Relaxed structures: Sr3Ag2Zn2P4

Biaxial strain was applied to Sr3Ag2Zn2P4 in the (10-10) plane. Positive strain is tensile. Indices refer to the conventional cell of the ordered crystal (P-3m1). The atoms and the rest of the lattice relaxed, so that the only stress is the imposed one.

Sr3Ag2Zn2P4 (P-3m1), -2.4% biaxial strain in the (10-10) plane, relaxed in r2SCAN (VASP):
{"group": "C2/m", "cell": {"a": 7.537, "b": 4.187, "c": 15.019, "beta": 90.13}, "sites": [["Ag", "4i", 0.1653, 0.5, 0.8611], ["P", "4i", 0.1635, 0.5, 0.1372], ["P", "4i", 0.166, 0.5, 0.6024], ["Sr", "2a", 0, 0, 0], ["Sr", "4i", 0.0026, 0, 0.2761], ["Zn", "4i", 0.1683, 0.5, 0.4402]]}

Sr3Ag2Zn2P4 (P-3m1), -2.4% biaxial strain in the (10-10) plane, relaxed in PBEsol (VASP):
{"group": "C2/m", "cell": {"a": 7.461, "b": 4.143, "c": 14.854, "beta": 90.17}, "sites": [["Ag", "4i", 0.165, 0.5, 0.8603], ["P", "4i", 0.164, 0.5, 0.1371], ["P", "4i", 0.1649, 0.5, 0.603], ["Sr", "2a", 0, 0, 0], ["Sr", "4i", 0.0034, 0, 0.2769], ["Zn", "4i", 0.1682, 0.5, 0.4392]]}

Sr3Ag2Zn2P4 (P-3m1), -1.2% biaxial strain in the (10-10) plane, relaxed in r2SCAN (VASP):
{"group": "C2/m", "cell": {"a": 7.483, "b": 4.238, "c": 15.204, "beta": 90.06}, "sites": [["Ag", "4i", 0.1659, 0.5, 0.8612], ["P", "4i", 0.165, 0.5, 0.1373], ["P", "4i", 0.1663, 0.5, 0.6018], ["Sr", "2a", 0, 0, 0], ["Sr", "4i", 0.0013, 0, 0.2762], ["Zn", "4i", 0.1676, 0.5, 0.4411]]}

Sr3Ag2Zn2P4 (P-3m1), -1.2% biaxial strain in the (10-10) plane, relaxed in PBEsol (VASP):
{"group": "C2/m", "cell": {"a": 7.405, "b": 4.194, "c": 15.036, "beta": 90.08}, "sites": [["Ag", "4i", 0.1659, 0.5, 0.8605], ["P", "4i", 0.1653, 0.5, 0.1372], ["P", "4i", 0.1658, 0.5, 0.6024], ["Sr", "2a", 0, 0, 0], ["Sr", "4i", 0.0016, 0, 0.2769], ["Zn", "4i", 0.1672, 0.5, 0.4398]]}

Sr3Ag2Zn2P4 (P-3m1), +1.2% biaxial strain in the (10-10) plane, relaxed in r2SCAN (VASP):
{"group": "C2/m", "cell": {"a": 7.378, "b": 4.341, "c": 15.573, "beta": 90.06}, "sites": [["Ag", "4i", 0.1673, 0.5, 0.1388], ["P", "4i", 0.1671, 0.5, 0.3994], ["P", "4i", 0.1685, 0.5, 0.8624], ["Sr", "2a", 0, 0, 0], ["Sr", "4i", 0.0012, 0, 0.2765], ["Zn", "4i", 0.1658, 0.5, 0.5582]]}

Sr3Ag2Zn2P4 (P-3m1), +1.2% biaxial strain in the (10-10) plane, relaxed in PBEsol (VASP):
{"group": "C2/m", "cell": {"a": 7.299, "b": 4.295, "c": 15.402, "beta": 90.07}, "sites": [["Ag", "4i", 0.1674, 0.5, 0.1396], ["P", "4i", 0.1675, 0.5, 0.3989], ["P", "4i", 0.1682, 0.5, 0.8626], ["Sr", "2a", 0, 0, 0], ["Sr", "4i", 0.0015, 0, 0.2773], ["Zn", "4i", 0.1665, 0.5, 0.5591]]}

Sr3Ag2Zn2P4 (P-3m1), +2.4% biaxial strain in the (10-10) plane, relaxed in r2SCAN (VASP):
{"group": "C2/m", "cell": {"a": 7.33, "b": 4.393, "c": 15.758, "beta": 90.09}, "sites": [["Ag", "4i", 0.1678, 0.5, 0.1389], ["P", "4i", 0.1674, 0.5, 0.4], ["P", "4i", 0.1703, 0.5, 0.8623], ["Sr", "2a", 0, 0, 0], ["Sr", "4i", 0.0021, 0, 0.2768], ["Zn", "4i", 0.1652, 0.5, 0.5576]]}

Sr3Ag2Zn2P4 (P-3m1), +2.4% biaxial strain in the (10-10) plane, relaxed in PBEsol (VASP):
{"group": "C2/m", "cell": {"a": 7.248, "b": 4.346, "c": 15.584, "beta": 90.12}, "sites": [["Ag", "4i", 0.168, 0.5, 0.1397], ["P", "4i", 0.168, 0.5, 0.3995], ["P", "4i", 0.17, 0.5, 0.8624], ["Sr", "2a", 0, 0, 0], ["Sr", "4i", 0.0027, 0, 0.2777], ["Zn", "4i", 0.1663, 0.5, 0.5585]]}

Sr3Ag2Zn2P4 (P-3m1), +2.4% biaxial strain in the (10-10) plane, other dimensions held, relaxed in r2SCAN (VASP):
{"group": "C2/m", "cell": {"a": 7.43, "b": 4.393, "c": 15.758, "beta": 90.0}, "sites": [["Ag", "4i", 0.167, 0.5, 0.1389], ["P", "4i", 0.1666, 0.5, 0.4], ["P", "4i", 0.1694, 0.5, 0.8623], ["Sr", "2a", 0, 0, 0], ["Sr", "4i", 0.001, 0, 0.2767], ["Zn", "4i", 0.1657, 0.5, 0.5574]]}

Sr3Ag2Zn2P4 (P-3m1), +2.4% biaxial strain in the (10-10) plane, other dimensions held, relaxed in PBEsol (VASP):
{"group": "C2/m", "cell": {"a": 7.352, "b": 4.346, "c": 15.584, "beta": 90.0}, "sites": [["Ag", "4i", 0.1671, 0.5, 0.1395], ["P", "4i", 0.1673, 0.5, 0.3995], ["P", "4i", 0.169, 0.5, 0.8624], ["Sr", "2a", 0, 0, 0], ["Sr", "4i", 0.0014, 0, 0.2774], ["Zn", "4i", 0.1664, 0.5, 0.5584]]}
